Relaxed structures from a DFT study of Co substituting for Si at the (110) twin boundary in MnP-type NiSi

They can include metastable forms and reference structures, such as a clean host or a free molecule. Learned potentials proposed many of the starting structures, and made any amorphous part.

A slab (1 Co, 72 Ni and 71 Si atoms), relaxed in r2SCAN with the first 24 atoms held:
144
Lattice="5.5689 6.1081 0 -5.5689 6.1081 0 0 0 37.12" pbc="T T F"
Si -1.821 2.359 17.306
Si -1.821 8.467 17.306
Ni 0.339 1.717 17.931
Ni -2.386 4.613 17.909
Ni 3.183 4.613 17.909
Ni 0.339 7.825 17.931
Si 1.032 3.9 18.268
Si 1.032 10.008 18.268
Si -3.737 6.305 18.835
Si 1.832 6.305 18.835
Ni -0.304 5.476 19.248
Ni -3.089 8.527 19.225
Ni 2.48 8.527 19.225
Ni -0.304 11.584 19.248
Si -0.96 3.261 19.644
Si -0.96 9.369 19.644
Si -1.754 6.962 20.218
Si 3.815 6.962 20.218
Ni -2.452 4.786 20.535
Ni 3.117 4.786 20.535
Ni 0.395 1.574 20.56
Ni 0.395 7.682 20.56
Si -4.607 5.432 21.175
Si 0.962 5.431 21.175
Si -1.678 5.716 6.489
Si 3.89 5.717 6.492
Ni 0.267 0.667 6.888
Ni -2.466 3.629 6.942
Ni 3.102 3.629 6.942
Ni 0.267 6.775 6.888
Si 0.972 2.785 7.088
Si 0.972 8.893 7.088
Si -3.854 5.22 7.542
Si 1.714 5.22 7.543
Ni -3.098 7.358 8.021
Ni 2.472 7.357 8.02
Ni -0.347 4.45 8.072
Ni -0.347 10.558 8.07
Si -0.967 6.741 8.69
Si 4.603 6.741 8.692
Si -1.86 2.97 8.977
Si -1.859 9.078 8.977
Ni 0.361 2.302 9.463
Ni -2.452 5.245 9.476
Ni 3.117 5.245 9.476
Ni 0.361 8.41 9.463
Si 0.935 4.537 9.973
Si 0.935 10.645 9.973
Si -3.681 6.994 10.336
Si 1.888 6.994 10.335
Ni 2.45 3.131 10.918
Ni -0.332 6.242 10.871
Ni 5.237 6.243 10.872
Ni 2.45 9.239 10.917
Si -0.926 2.396 11.378
Si -0.926 8.503 11.379
Si -1.857 4.845 11.763
Si 3.712 4.845 11.763
Ni 0.348 10.213 12.25
Ni 0.348 4.105 12.252
Ni -2.437 7.096 12.316
Ni 3.131 7.096 12.316
Si -4.627 6.371 12.77
Si 0.942 6.371 12.769
Si 1.856 2.698 13.176
Si 1.856 8.807 13.176
Ni -0.329 1.975 13.663
Ni -3.115 4.959 13.698
Ni 2.453 4.959 13.698
Ni -0.329 8.084 13.666
Si -0.924 4.233 14.152
Si -0.923 10.341 14.15
Si -1.835 6.658 14.596
Si 3.735 6.658 14.596
Ni -5.215 5.937 15.036
Ni 0.353 5.937 15.036
Ni -2.43 2.811 15.074
Ni -2.431 8.92 15.075
Si 0.941 2.057 15.608
Si 0.942 8.165 15.609
Si -3.678 4.533 15.966
Si 1.891 4.534 15.966
Ni -0.319 3.792 16.381
Ni -0.319 9.9 16.377
Ni -3.122 6.759 16.512
Ni 2.448 6.76 16.512
Si -0.886 6.077 17
Si 4.683 6.076 16.999
Si 1.897 3.037 21.487
Si 1.892 9.148 21.47
Ni -0.337 3.725 21.969
Ni -0.342 9.829 21.954
Ni -3.103 6.861 22.096
Ni 2.458 6.863 22.099
Si -0.905 1.498 22.497
Si -0.89 7.609 22.535
Si -1.829 5.138 22.874
Si 3.715 5.119 22.857
Ni -2.436 2.913 23.424
Ni -5.219 5.877 23.37
Ni 0.352 5.879 23.414
Ni -2.44 9.009 23.459
Si 0.927 3.642 23.923
Si 0.953 9.727 23.878
Si -3.742 7.318 24.291
Si 1.866 7.305 24.32
Ni -0.37 1.94 24.738
Ni -3.084 5.058 24.802
Ni 2.458 5.051 24.805
Ni -0.313 8.003 24.801
Si 4.666 5.748 25.274
Si -0.872 5.753 25.398
Si -1.888 3.336 25.712
Si -1.848 9.488 25.718
Ni -2.462 7.174 26.149
Ni 0.396 10.17 26.065
Ni 3.163 7.162 26.203
Ni 0.315 4.024 26.292
Si 0.938 1.767 26.619
Si 1.051 7.75 26.724
Si -3.783 5.469 27.132
Si 2.061 5.333 27.181
Ni 5.202 6.23 27.452
Co -0.808 8.538 27.453
Ni 2.437 3.135 27.648
Ni 2.353 9.327 27.6
Ni -0.061 6.047 27.798
Si -1.167 4.034 28.128
Si -2.012 7.036 28.47
Si 3.739 7.582 28.505
Ni 0.305 2.391 28.698
Ni 0.332 10.386 28.868
Ni 3.428 5.207 29.038
Ni -2.906 5.209 29.243
Ni 0.601 8.005 29.332
Si -1.444 9.148 29.595
Si 1.301 5.966 29.737
Si -5.094 6.337 29.656
Si 1.809 3.692 29.888
Ni -0.314 4.441 30.107
Ni -3.305 7.67 30.123
Si 2.127 9.392 30.119
Ni 2.815 7.374 30.492
Si -0.764 2.267 30.761

A slab (72 Ni and 72 Si atoms), relaxed in r2SCAN with the first 24 atoms held:
144
Lattice="5.5689 6.1081 0 -5.5689 6.1081 0 0 0 37.12" pbc="T T F"
Si -1.821 2.359 17.306
Si -1.821 8.467 17.306
Ni 0.339 1.717 17.931
Ni -2.386 4.613 17.909
Ni 3.183 4.613 17.909
Ni 0.339 7.825 17.931
Si 1.032 3.9 18.268
Si 1.032 10.008 18.268
Si -3.737 6.305 18.835
Si 1.832 6.305 18.835
Ni -0.304 5.476 19.248
Ni -3.089 8.527 19.225
Ni 2.48 8.527 19.225
Ni -0.304 11.584 19.248
Si -0.96 3.261 19.644
Si -0.96 9.369 19.644
Si -1.754 6.962 20.218
Si 3.815 6.962 20.218
Ni -2.452 4.786 20.535
Ni 3.117 4.786 20.535
Ni 0.395 1.574 20.56
Ni 0.395 7.682 20.56
Si -4.607 5.432 21.175
Si 0.962 5.431 21.175
Si -1.678 5.713 6.491
Si 3.891 5.713 6.49
Ni 0.268 0.664 6.887
Ni -2.466 3.625 6.942
Ni 3.103 3.625 6.942
Ni 0.268 6.772 6.888
Si 0.973 2.781 7.088
Si 0.973 8.889 7.088
Si -3.854 5.216 7.542
Si 1.715 5.216 7.542
Ni -3.096 7.354 8.019
Ni 2.473 7.354 8.019
Ni -0.346 4.446 8.07
Ni -0.347 10.554 8.071
Si -0.966 6.738 8.691
Si 4.603 6.738 8.691
Si -1.859 2.967 8.977
Si -1.859 9.075 8.978
Ni 0.361 2.299 9.462
Ni -2.452 5.242 9.475
Ni 3.117 5.242 9.475
Ni 0.361 8.407 9.463
Si 0.935 4.534 9.973
Si 0.935 10.642 9.973
Si -3.68 6.991 10.335
Si 1.889 6.992 10.335
Ni 2.45 3.128 10.917
Ni -0.331 6.24 10.872
Ni 5.238 6.24 10.871
Ni 2.45 9.236 10.917
Si -0.925 2.393 11.378
Si -0.925 8.501 11.378
Si -1.857 4.843 11.762
Si 3.712 4.843 11.762
Ni 0.348 4.103 12.251
Ni -2.438 7.093 12.316
Ni 3.132 7.093 12.315
Ni 0.348 10.211 12.251
Si -4.627 6.369 12.769
Si 0.942 6.369 12.77
Si 1.857 2.696 13.176
Si 1.857 8.804 13.176
Ni -0.328 1.974 13.664
Ni -3.115 4.957 13.697
Ni 2.454 4.957 13.697
Ni -0.328 8.082 13.664
Si -0.923 4.231 14.151
Si -0.923 10.34 14.15
Si -1.835 6.657 14.597
Si 3.734 6.657 14.596
Ni -5.215 5.936 15.036
Ni 0.353 5.936 15.036
Ni -2.43 2.811 15.074
Ni -2.43 8.919 15.074
Si 0.942 2.056 15.607
Si 0.942 8.164 15.608
Si -3.677 4.532 15.966
Si 1.892 4.532 15.965
Ni -0.319 3.791 16.38
Ni -0.319 9.899 16.379
Ni -3.122 6.759 16.514
Ni 2.447 6.759 16.512
Si -0.886 6.076 16.999
Si 4.683 6.076 16.999
Si 1.894 3.036 21.478
Si 1.895 9.146 21.471
Ni -0.344 9.831 21.949
Ni -0.34 3.72 21.978
Ni -3.105 6.862 22.119
Ni 2.464 6.865 22.092
Si -0.889 1.496 22.516
Si -0.903 7.606 22.504
Si -1.848 5.126 22.873
Si 3.732 5.134 22.857
Ni -2.435 2.9 23.439
Ni -5.198 5.893 23.401
Ni 0.343 5.874 23.394
Ni -2.44 9.02 23.437
Si 0.955 3.641 23.906
Si 0.952 9.736 23.859
Si 1.817 7.312 24.298
Si -3.701 7.317 24.365
Ni -0.36 8.041 24.743
Ni -0.315 1.95 24.778
Ni -3.107 5.063 24.807
Ni 2.47 5.056 24.802
Si -0.916 5.793 25.328
Si 4.647 5.776 25.271
Si -1.84 3.368 25.694
Si -1.892 9.422 25.725
Ni 3.147 7.212 26.113
Ni 0.367 10.192 26.085
Ni 0.352 4.064 26.205
Ni -2.441 7.178 26.286
Si 0.918 7.924 26.681
Si 0.94 1.82 26.76
Si 1.969 5.47 27.138
Si -3.727 5.503 27.216
Ni -0.205 6.18 27.469
Ni 5.232 6.188 27.518
Ni 2.376 9.383 27.534
Ni 2.461 3.218 27.741
Si -0.846 9.94 27.943
Si -1.128 4.164 28.104
Si 3.672 7.64 28.269
Si -1.972 7.048 28.636
Ni 0.103 2.385 28.925
Ni 0.125 8.057 29.033
Ni 3.349 5.306 29.073
Ni -3 5.116 29.443
Si -5.054 6.399 29.738
Si 1.502 3.984 29.807
Ni -0.386 5.453 29.885
Si 1.975 9.031 29.926
Ni 0.151 10.376 29.924
Si 1.609 6.508 29.959
Ni -3.431 7.9 30.119
Si -1.686 9.195 30.193
Ni 3.662 7.512 30.433
Si -1.304 3.59 30.649

A slab (1 Co, 72 Ni and 71 Si atoms, net moment 1.2 μB), relaxed in r2SCAN with the first 24 atoms held:
144
Lattice="5.5689 6.1081 0 -5.5689 6.1081 0 0 0 37.12" pbc="T T F"
Si -1.821 2.359 17.306
Si -1.821 8.467 17.306
Ni 0.339 1.717 17.931
Ni -2.386 4.613 17.909
Ni 3.183 4.613 17.909
Ni 0.339 7.825 17.931
Si 1.032 3.9 18.268
Si 1.032 10.008 18.268
Si -3.737 6.305 18.835
Si 1.832 6.305 18.835
Ni -0.304 5.476 19.248
Ni -3.089 8.527 19.225
Ni 2.48 8.527 19.225
Ni -0.304 11.584 19.248
Si -0.96 3.261 19.644
Si -0.96 9.369 19.644
Si -1.754 6.962 20.218
Si 3.815 6.962 20.218
Ni -2.452 4.786 20.535
Ni 3.117 4.786 20.535
Ni 0.395 1.574 20.56
Ni 0.395 7.682 20.56
Si -4.607 5.432 21.175
Si 0.962 5.431 21.175
Si -1.679 5.716 6.491
Si 3.89 5.716 6.491
Ni 0.267 0.667 6.888
Ni -2.467 3.628 6.942
Ni 3.103 3.628 6.942
Ni 0.267 6.774 6.888
Si 0.972 2.784 7.088
Si 0.972 8.892 7.088
Si -3.855 5.219 7.542
Si 1.714 5.219 7.542
Ni -3.097 7.356 8.02
Ni 2.472 7.356 8.02
Ni -0.347 4.449 8.071
Ni -0.347 10.557 8.071
Si -0.966 6.74 8.691
Si 4.602 6.74 8.691
Si -1.859 2.969 8.977
Si -1.86 9.077 8.977
Ni 0.361 2.301 9.463
Ni -2.452 5.244 9.475
Ni 3.117 5.244 9.476
Ni 0.361 8.409 9.463
Si 0.935 4.536 9.973
Si 0.935 10.645 9.973
Si -3.681 6.994 10.335
Si 1.888 6.994 10.336
Ni 2.45 3.13 10.917
Ni -0.332 6.242 10.872
Ni 5.237 6.242 10.872
Ni 2.45 9.238 10.918
Si -0.926 2.395 11.378
Si -0.926 8.503 11.378
Si -1.857 4.844 11.762
Si 3.711 4.844 11.763
Ni 0.348 4.105 12.251
Ni -2.438 7.095 12.316
Ni 3.131 7.095 12.316
Ni 0.348 10.213 12.251
Si -4.627 6.37 12.77
Si 0.942 6.37 12.77
Si 1.857 2.698 13.176
Si 1.856 8.806 13.176
Ni -0.329 1.975 13.664
Ni -3.115 4.958 13.697
Ni 2.454 4.959 13.698
Ni -0.329 8.083 13.664
Si -0.923 4.233 14.151
Si -0.924 10.341 14.151
Si -1.835 6.658 14.596
Si 3.734 6.658 14.596
Ni -5.215 5.936 15.036
Ni 0.354 5.937 15.036
Ni -2.431 2.811 15.073
Ni -2.431 8.919 15.074
Si 0.942 2.056 15.608
Si 0.942 8.165 15.608
Si -3.677 4.533 15.966
Si 1.891 4.533 15.966
Ni -0.319 3.791 16.378
Ni -0.319 9.899 16.38
Ni -3.122 6.759 16.513
Ni 2.447 6.76 16.513
Si -0.886 6.076 16.999
Si 4.683 6.076 16.999
Si 1.902 3.033 21.472
Si 1.894 9.143 21.467
Ni -0.34 3.717 21.948
Ni -0.341 9.829 21.961
Ni -3.102 6.862 22.112
Ni 2.462 6.861 22.111
Si -0.893 1.495 22.511
Si -0.891 7.608 22.521
Si -1.836 5.124 22.852
Si 3.731 5.129 22.859
Ni -2.438 2.898 23.424
Ni -5.213 5.892 23.401
Ni 0.352 5.885 23.403
Ni -2.43 9.013 23.444
Si 0.96 3.613 23.846
Si 0.943 9.731 23.872
Si 1.849 7.319 24.347
Si -3.698 7.316 24.36
Ni -0.324 1.924 24.772
Ni -3.123 5.063 24.771
Ni 2.451 5.058 24.784
Ni -0.338 8.055 24.791
Si -0.958 5.805 25.283
Si 4.629 5.784 25.295
Si -1.867 3.334 25.669
Si -1.875 9.453 25.74
Ni 0.336 4.083 26.063
Ni 0.344 10.181 26.144
Ni 3.127 7.18 26.24
Ni -2.422 7.212 26.282
Si 0.95 1.863 26.735
Si 0.931 7.957 26.747
Si -3.699 5.466 27.046
Si 1.78 5.483 27.042
Ni -0.343 6.241 27.514
Ni 5.268 6.21 27.501
Ni 2.48 9.347 27.588
Ni 2.47 3.222 27.673
Si -0.874 3.897 28.002
Si -0.905 10.194 28.093
Si 3.728 7.586 28.508
Si -1.685 7.672 28.654
Ni -2.338 5.448 28.84
Ni 2.844 5.347 28.938
Ni 0.292 2.148 28.952
Ni 0.455 8.489 29.033
Si -4.359 6.116 29.423
Si 0.752 6.14 29.574
Si -3.006 3.593 30.03
Si 1.598 3.738 30.018
Ni 4.744 6.013 30.045
Ni -0.542 4.356 30.143
Co -1.632 9.526 30.076
Ni 2.465 7.453 30.236
Ni -3.208 7.752 30.222
Si 0.324 10.247 30.695

A slab (72 Ni and 72 Si atoms), relaxed in r2SCAN with the first 24 atoms held:
144
Lattice="5.5689 6.1081 0 -5.5689 6.1081 0 0 0 37.12" pbc="T T F"
Si -1.821 2.359 17.306
Si -1.821 8.467 17.306
Ni 0.339 1.717 17.931
Ni -2.386 4.613 17.909
Ni 3.183 4.613 17.909
Ni 0.339 7.825 17.931
Si 1.032 3.9 18.268
Si 1.032 10.008 18.268
Si -3.737 6.305 18.835
Si 1.832 6.305 18.835
Ni -0.304 5.476 19.248
Ni -3.089 8.527 19.225
Ni 2.48 8.527 19.225
Ni -0.304 11.584 19.248
Si -0.96 3.261 19.644
Si -0.96 9.369 19.644
Si -1.754 6.962 20.218
Si 3.815 6.962 20.218
Ni -2.452 4.786 20.535
Ni 3.117 4.786 20.535
Ni 0.395 1.574 20.56
Ni 0.395 7.682 20.56
Si -4.607 5.432 21.175
Si 0.962 5.431 21.175
Si -1.677 5.712 6.49
Si 3.891 5.712 6.49
Ni 0.268 0.663 6.887
Ni -2.466 3.624 6.941
Ni 3.103 3.624 6.941
Ni 0.268 6.771 6.887
Si 0.973 2.78 7.087
Si 0.973 8.888 7.088
Si -3.854 5.215 7.542
Si 1.715 5.215 7.542
Ni -3.096 7.353 8.019
Ni 2.473 7.353 8.02
Ni -0.346 4.445 8.07
Ni -0.346 10.553 8.07
Si -0.966 6.737 8.69
Si 4.603 6.737 8.691
Si -1.859 2.966 8.977
Si -1.859 9.074 8.977
Ni 0.362 2.297 9.462
Ni -2.451 5.241 9.475
Ni 3.118 5.241 9.475
Ni 0.362 8.406 9.463
Si 0.935 4.533 9.973
Si 0.936 10.641 9.972
Si -3.68 6.99 10.335
Si 1.889 6.99 10.335
Ni 2.451 3.127 10.917
Ni -0.331 6.238 10.871
Ni 5.238 6.238 10.871
Ni 2.451 9.235 10.917
Si -0.925 2.392 11.378
Si -0.925 8.5 11.378
Si -1.856 4.842 11.762
Si 3.712 4.841 11.762
Ni 0.348 10.21 12.25
Ni 0.349 4.102 12.25
Ni -2.437 7.092 12.315
Ni 3.132 7.092 12.315
Si -4.627 6.368 12.769
Si 0.943 6.368 12.769
Si 1.857 2.696 13.176
Si 1.857 8.803 13.175
Ni -0.328 1.973 13.664
Ni -3.115 4.956 13.697
Ni 2.454 4.957 13.698
Ni -0.328 8.081 13.664
Si -0.923 4.231 14.15
Si -0.923 10.339 14.15
Si -1.835 6.656 14.596
Si 3.734 6.656 14.596
Ni -5.215 5.935 15.036
Ni 0.354 5.936 15.036
Ni -2.43 2.81 15.074
Ni -2.43 8.918 15.074
Si 0.942 2.055 15.608
Si 0.942 8.163 15.608
Si -3.677 4.532 15.965
Si 1.892 4.532 15.966
Ni -0.319 3.791 16.379
Ni -0.318 9.898 16.379
Ni -3.121 6.758 16.512
Ni 2.448 6.759 16.512
Si -0.886 6.076 16.999
Si 4.683 6.076 16.999
Si 1.899 3.034 21.471
Si 1.896 9.143 21.471
Ni -0.342 3.721 21.95
Ni -0.341 9.829 21.962
Ni -3.103 6.863 22.105
Ni 2.461 6.861 22.111
Si -0.896 1.494 22.506
Si -0.888 7.605 22.518
Si -1.84 5.126 22.855
Si 3.729 5.129 22.864
Ni -2.437 2.902 23.43
Ni -5.217 5.885 23.401
Ni 0.355 5.887 23.407
Ni -2.43 9.007 23.439
Si 0.959 3.617 23.848
Si 0.947 9.731 23.878
Si -3.709 7.309 24.341
Si 1.859 7.316 24.35
Ni -0.331 1.925 24.759
Ni -3.121 5.058 24.788
Ni 2.454 5.057 24.792
Ni -0.326 8.044 24.79
Si -0.945 5.787 25.29
Si 4.637 5.784 25.309
Si -1.86 3.331 25.684
Si -1.857 9.453 25.709
Ni 0.347 4.068 26.073
Ni -2.421 7.202 26.241
Ni 0.353 10.175 26.157
Ni 3.128 7.176 26.252
Si 0.926 1.839 26.716
Si 0.935 7.948 26.764
Si -3.7 5.47 27.071
Si 1.801 5.471 27.078
Ni -0.331 6.224 27.533
Ni 5.26 6.199 27.534
Ni 2.459 3.211 27.606
Ni 2.471 9.35 27.598
Si -0.898 3.91 28.006
Si -0.908 10.149 28.085
Si 3.734 7.572 28.518
Si -1.712 7.68 28.53
Ni 0.286 2.168 28.938
Ni -2.352 5.467 28.869
Ni 2.925 5.239 28.982
Ni 0.391 8.546 29.082
Si -4.338 6.254 29.419
Si 0.75 6.168 29.608
Si 1.501 3.788 29.914
Si -2.903 3.547 30.065
Ni 4.782 5.967 30.123
Ni -0.582 4.398 30.158
Ni 2.476 7.42 30.232
Ni -3.105 7.953 30.19
Si -1.596 9.607 30.454
Si 0.545 10.352 30.779

A slab (1 Co, 72 Ni and 71 Si atoms, net moment 1.4 μB), relaxed in r2SCAN with the first 24 atoms held:
144
Lattice="5.5689 6.1081 0 -5.5689 6.1081 0 0 0 37.12" pbc="T T F"
Si -1.821 2.359 17.306
Si -1.821 8.467 17.306
Ni 0.339 1.717 17.931
Ni -2.386 4.613 17.909
Ni 3.183 4.613 17.909
Ni 0.339 7.825 17.931
Si 1.032 3.9 18.268
Si 1.032 10.008 18.268
Si -3.737 6.305 18.835
Si 1.832 6.305 18.835
Ni -0.304 5.476 19.248
Ni -3.089 8.527 19.225
Ni 2.48 8.527 19.225
Ni -0.304 11.584 19.248
Si -0.96 3.261 19.644
Si -0.96 9.369 19.644
Si -1.754 6.962 20.218
Si 3.815 6.962 20.218
Ni -2.452 4.786 20.535
Ni 3.117 4.786 20.535
Ni 0.395 1.574 20.56
Ni 0.395 7.682 20.56
Si -4.607 5.432 21.175
Si 0.962 5.431 21.175
Si -1.679 5.716 6.491
Si 3.89 5.716 6.491
Ni 0.267 0.666 6.888
Ni -2.466 3.628 6.942
Ni 3.102 3.628 6.942
Ni 0.267 6.774 6.888
Si 0.972 2.784 7.088
Si 0.972 8.892 7.088
Si -3.855 5.219 7.542
Si 1.714 5.219 7.542
Ni -3.097 7.356 8.02
Ni 2.472 7.356 8.02
Ni -0.347 4.449 8.071
Ni -0.347 10.557 8.071
Si -0.967 6.74 8.691
Si 4.603 6.74 8.691
Si -1.86 2.969 8.978
Si -1.86 9.077 8.977
Ni 0.361 2.301 9.463
Ni -2.452 5.244 9.476
Ni 3.117 5.244 9.475
Ni 0.361 8.409 9.463
Si 0.935 4.536 9.973
Si 0.935 10.644 9.973
Si -3.681 6.993 10.335
Si 1.888 6.993 10.336
Ni 2.45 3.13 10.917
Ni -0.332 6.241 10.872
Ni 5.237 6.241 10.873
Ni 2.45 9.238 10.918
Si -0.926 2.395 11.378
Si -0.926 8.503 11.378
Si -1.857 4.844 11.763
Si 3.712 4.844 11.763
Ni 0.348 4.104 12.251
Ni -2.438 7.095 12.316
Ni 3.131 7.095 12.316
Ni 0.348 10.213 12.251
Si -4.627 6.37 12.77
Si 0.942 6.37 12.77
Si 1.857 2.697 13.176
Si 1.856 8.806 13.176
Ni -0.329 1.974 13.665
Ni -3.115 4.958 13.698
Ni 2.454 4.958 13.698
Ni -0.329 8.082 13.664
Si -0.923 4.233 14.151
Si -0.924 10.34 14.151
Si -1.835 6.657 14.596
Si 3.734 6.657 14.597
Ni -5.215 5.936 15.036
Ni 0.354 5.936 15.036
Ni -2.43 2.811 15.074
Ni -2.431 8.919 15.074
Si 0.942 2.056 15.608
Si 0.942 8.164 15.608
Si -3.677 4.533 15.966
Si 1.892 4.533 15.966
Ni -0.319 3.791 16.378
Ni -0.319 9.899 16.38
Ni -3.122 6.759 16.513
Ni 2.447 6.76 16.514
Si -0.886 6.076 16.999
Si 4.683 6.076 17
Si 1.899 3.035 21.47
Si 1.898 9.141 21.471
Ni -0.344 3.719 21.947
Ni -0.339 9.828 21.964
Ni -3.107 6.864 22.108
Ni 2.467 6.86 22.115
Si -0.893 1.497 22.516
Si -0.893 7.605 22.511
Si -1.839 5.127 22.85
Si 3.735 5.127 22.864
Ni -2.436 2.904 23.436
Ni -5.221 5.885 23.408
Ni 0.36 5.889 23.393
Ni -2.436 9.008 23.439
Si 0.951 3.621 23.85
Si 0.953 9.731 23.871
Si -3.727 7.321 24.341
Si 1.88 7.309 24.36
Ni -0.343 1.939 24.779
Ni -3.125 5.065 24.779
Ni 2.458 5.059 24.779
Ni -0.328 8.049 24.766
Si -0.963 5.792 25.252
Si 4.645 5.805 25.337
Si -1.895 3.326 25.719
Si -1.862 9.456 25.707
Ni 0.324 4.084 26.071
Ni 0.362 10.193 26.144
Ni -2.445 7.205 26.223
Ni 3.15 7.184 26.304
Si 0.927 1.851 26.731
Si 0.969 7.951 26.681
Si 1.785 5.486 27.035
Si -3.681 5.453 27.075
Ni -0.349 6.226 27.453
Ni 2.43 3.262 27.609
Ni 5.28 6.232 27.6
Ni 2.493 9.33 27.683
Si -0.847 3.889 28.022
Si -0.952 10.188 28.021
Si -1.828 7.661 28.514
Si 3.779 7.621 28.734
Ni 0.255 8.371 28.78
Ni -2.283 5.447 28.852
Ni 2.983 5.479 28.88
Ni 0.365 2.193 28.98
Si -4.266 6.142 29.45
Si 0.865 6.183 29.446
Si 1.771 3.804 30.009
Ni -0.327 4.446 30.125
Ni 4.976 5.582 30.111
Co -1.531 9.487 30.062
Ni 2.1 7.907 30.177
Si -2.414 3.697 30.265
Ni -3.143 7.783 30.264
Si 0.672 9.8 30.482

A slab (1 Co, 72 Ni and 71 Si atoms, net moment 2.1 μB), relaxed in r2SCAN with the first 24 atoms held:
144
Lattice="5.5689 6.1081 0 -5.5689 6.1081 0 0 0 37.12" pbc="T T F"
Si -1.821 2.359 17.306
Si -1.821 8.467 17.306
Ni 0.339 1.717 17.931
Ni -2.386 4.613 17.909
Ni 3.183 4.613 17.909
Ni 0.339 7.825 17.931
Si 1.032 3.9 18.268
Si 1.032 10.008 18.268
Si -3.737 6.305 18.835
Si 1.832 6.305 18.835
Ni -0.304 5.476 19.248
Ni -3.089 8.527 19.225
Ni 2.48 8.527 19.225
Ni -0.304 11.584 19.248
Si -0.96 3.261 19.644
Si -0.96 9.369 19.644
Si -1.754 6.962 20.218
Si 3.815 6.962 20.218
Ni -2.452 4.786 20.535
Ni 3.117 4.786 20.535
Ni 0.395 1.574 20.56
Ni 0.395 7.682 20.56
Si -4.607 5.432 21.175
Si 0.962 5.431 21.175
Si -1.702 5.747 6.587
Ni 0.351 0.819 6.947
Ni 0.296 6.773 6.894
Ni 3.197 3.623 6.982
Ni -2.518 3.662 6.981
Si 1.116 2.889 7.127
Si 0.867 8.952 7.132
Si -3.91 5.257 7.546
Si 1.865 5.299 7.503
Ni -0.292 4.472 8.045
Ni -3.037 7.365 8.06
Ni 2.376 7.48 8.156
Ni -0.363 10.648 8.191
Si 4.503 6.737 8.557
Si -0.905 6.775 8.72
Si -1.816 3.005 8.974
Si -1.853 9.125 9.035
Ni 0.361 2.302 9.418
Ni -2.429 5.262 9.465
Ni 3.095 5.286 9.528
Ni 0.347 8.47 9.55
Si 0.933 4.554 9.956
Si 0.983 10.676 9.995
Si -3.676 7.016 10.333
Si 1.853 7.005 10.382
Ni 5.237 6.25 10.814
Ni 2.434 3.153 10.943
Ni -0.335 6.256 10.895
Ni 2.473 9.246 10.916
Si -0.901 2.386 11.358
Si -0.956 8.513 11.418
Si -1.848 4.848 11.758
Si 3.726 4.86 11.775
Ni 0.346 4.106 12.244
Ni 0.355 10.211 12.247
Ni -2.45 7.096 12.329
Ni 3.143 7.101 12.306
Si -4.643 6.364 12.747
Si 0.944 6.373 12.787
Si 1.846 2.699 13.184
Si 1.864 8.802 13.177
Ni -0.33 1.973 13.659
Ni -3.118 4.956 13.684
Ni 2.454 4.959 13.703
Ni -0.329 8.084 13.683
Si -0.922 4.233 14.146
Si -0.924 10.34 14.149
Si -1.839 6.651 14.601
Si 3.733 6.661 14.591
Ni -5.216 5.935 15.031
Ni 0.352 5.936 15.045
Ni -2.428 2.814 15.078
Ni -2.433 8.917 15.076
Si 0.938 2.054 15.605
Si 0.948 8.163 15.615
Si -3.677 4.536 15.961
Si 1.891 4.53 15.967
Ni -0.319 3.792 16.381
Ni -0.317 9.899 16.376
Ni -3.126 6.76 16.517
Ni 2.451 6.756 16.514
Si -0.89 6.078 17.002
Si 4.686 6.075 16.997
Si 1.899 3.035 21.468
Si 1.893 9.145 21.462
Ni -0.338 3.724 21.959
Ni -0.346 9.836 21.953
Ni -3.104 6.861 22.118
Ni 2.461 6.862 22.109
Si -0.892 1.493 22.502
Si -0.891 7.607 22.509
Si -1.835 5.131 22.86
Si 3.729 5.133 22.867
Ni -2.435 2.905 23.419
Ni -5.214 5.888 23.411
Ni 0.35 5.882 23.413
Ni -2.432 9.016 23.433
Si 0.964 3.634 23.865
Si 0.95 9.737 23.856
Si 1.839 7.324 24.329
Si -3.706 7.318 24.351
Ni -0.323 1.941 24.745
Ni -3.111 5.064 24.78
Ni 2.458 5.068 24.803
Ni -0.341 8.049 24.762
Si -0.919 5.813 25.342
Si 4.638 5.803 25.319
Si -1.838 3.354 25.657
Si -1.869 9.45 25.701
Ni 0.367 4.097 26.122
Ni 0.336 10.187 26.11
Ni 3.128 7.205 26.201
Ni -2.431 7.202 26.259
Si 0.914 1.83 26.712
Si 0.903 7.926 26.72
Si -3.751 5.501 27.043
Si 1.875 5.497 27.127
Ni 2.432 9.37 27.545
Ni 2.445 3.247 27.634
Ni 5.244 6.194 27.613
Ni -0.297 6.205 27.651
Si -0.972 3.972 27.991
Si -0.944 10.071 28.025
Si 3.714 7.654 28.424
Si -1.773 7.661 28.566
Ni -2.429 5.482 28.84
Ni 0.299 2.323 28.885
Ni 0.362 8.446 28.941
Ni 3.152 5.395 29.029
Si -4.44 6.218 29.508
Si 1.044 6.284 29.577
Si 1.654 3.887 29.887
Si 1.908 9.941 29.865
Ni -0.389 4.699 30.02
Ni -0.207 10.675 30.061
Ni 2.453 7.818 30.205
Ni -3.234 7.909 30.19
Co 4.698 6.865 30.451
Si -1.601 9.218 30.72
Si -1.371 2.957 30.846
